Relaxed crystal structures

Rb3SmF6 (P21/c), relaxed in r2SCAN+rVV10:
{"group": "P2_1/c", "cell": {"a": 6.577, "b": 6.874, "c": 11.236, "beta": 124.28}, "sites": [["Rb", "2a", 0, 0, 0], ["Rb", "4e", 0.2247, 0.0551, 0.7445], ["Sm", "2d", 0.5, 0, 0.5], ["F", "4e", 0.1751, 0.1763, 0.4508], ["F", "4e", 0.2559, 0.7357, 0.4256], ["F", "4e", 0.3952, 0.0612, 0.2763]]}

CaZn2F6 (P-31m), relaxed in r2SCAN+rVV10:
{"group": "P-31m", "cell": {"a": 5.235, "c": 4.856}, "sites": [["Ca", "1a", 0, 0, 0], ["Zn", "2d", "1/3", "2/3", 0.5], ["F", "6k", 0.3514, 0, 0.2732]]}

SmHfF7 (P21), relaxed in r2SCAN+rVV10:
{"group": "P2_1", "cell": {"a": 6.124, "b": 5.689, "c": 8.264, "beta": 102.02}, "sites": [["Sm", "2a", 0.1582, 0, 0.1861], ["Hf", "2a", 0.3094, 0.9889, 0.7243], ["F", "2a", 0.0434, 0.1955, 0.7155], ["F", "2a", 0.0602, 0.3275, 0.0319], ["F", "2a", 0.1261, 0.6955, 0.7182], ["F", "2a", 0.2479, 0.9997, 0.4785], ["F", "2a", 0.3655, 0.9887, 0.9718], ["F", "2a", 0.4362, 0.2709, 0.2774], ["F", "2a", 0.4673, 0.7495, 0.2632]]}
